ScTeH (P-6m2)

ScTeH was built from ScSH (P-6m2; itself a constructed crystal) by replacing S by Te.

Method
The geometry is from r2SCAN (VASP, 520 eV cutoff) under symmetry constraints. Values from the hybrid HSE06 (VASP) follow a separate relaxation.

Computing times, on virtual CPUs of a shared Intel Xeon server
Method | k-points | One run
r2SCAN (VASP) | 9×9×8 | not given
MS2 (GPAW) | 9×9×8 | 37 s on 2 CPUs
mTASK (VASP) | 9×9×8 | not given
PBE0 (VASP) | 4×4×4 | not given
HSE06 (VASP) | 4×4×4 | not given
RPA@r2SCAN (VASP) | n/a | not given
One run is the wall time to compute the 3-atom cell from scratch, at fixed geometry with those k-points, plus any analysis of its bands, orbitals and charges, which differs between methods. Semilocal runs correct the energies, forces and stresses of PBE0 (VASP) and HSE06 (VASP) for a coarse k-mesh, and a single run's time leaves them out. The RPA's time for a cell covers about twenty starts of its program, on the primitive cell and several k-meshes, which count as one run.

Spin-orbit coupling is left out of the gap, though the crystal holds Te. A mobility here is the drift mobility that phonons alone allow, with no impurities, defects or alloy disorder; a Hall mobility can be 0.6 to 2 times that. It is from the Boltzmann equation at the r2SCAN geometry, with bands fitted to a separate HSE06 run and spin–orbit coupling added. The phonons and couplings are PBEsol's, as the program for them takes no meta-GGA. The phonons are adjusted to match the speeds of sound and zone-centre vibrations of r2SCAN (VASP), and PBEsol's permittivity is lowered by a rule tuned to measured ones. In tests with r2SCAN the mobility was 0.7 to 1.2 times the highest measured one for the purest crystals (Si, Ge, GaAs and InP). Across 33 crystals this ratio was typically 1.3, as it was with PBEsol, and between 0.8 and 5 in four cases out of five. A change of under about 10% can be numerical. For electrons, two kinds of valley lie so close in energy that HSE06's usual error could change the mobility greatly. The HSE06 k-mesh is coarse, which can put its gap about 0.05 eV off.

Structure
data_ScTeH
_symmetry_space_group_name_H-M 'P-6m2'
_symmetry_Int_Tables_number 187
_cell_length_a 3.8
_cell_length_b 3.8
_cell_length_c 4.021
_cell_angle_alpha 90
_cell_angle_beta 90
_cell_angle_gamma 120
loop_
_atom_site_label
_atom_site_fract_x
_atom_site_fract_y
_atom_site_fract_z
H1 0.3333 0.6667 0
Te1 0.6667 0.3333 0.5
Sc1 0 0 0

Stability
At 0 K, r2SCAN finds no imaginary vibration at the zone centre. The RPA's numerical error is about 5 meV per atom in a crystal with a clear gap and 15 in one without, or at times three times that, so it doesn't resolve smaller differences. In RPA@r2SCAN (VASP), at the r2SCAN geometry, this crystal's formation energy from the elements is −1.030 eV/atom.

Properties
Property | r2SCAN | HSE06
Band gap (eV) | 0.83 | 1.17
Formation energy (eV/atom) | −1.062 | −1.081
Volume per atom (Å³) | 16.76 | 16.50
Electron mobility at 300 K (mean over directions), in cm²/(V s) | 251 | n/a

In r2SCAN the gap is nearly direct; the valence edge is mainly Te p, H s and Sc d; the conduction edge is mainly Sc d. PBE0 typically makes a semiconductor's gap 0.5 eV too wide. The hybrid PBE0 in the program VASP disagrees on the band gap, giving 1.83 eV. LDA in the program GPAW disagrees on the band gap, giving 0.41 eV.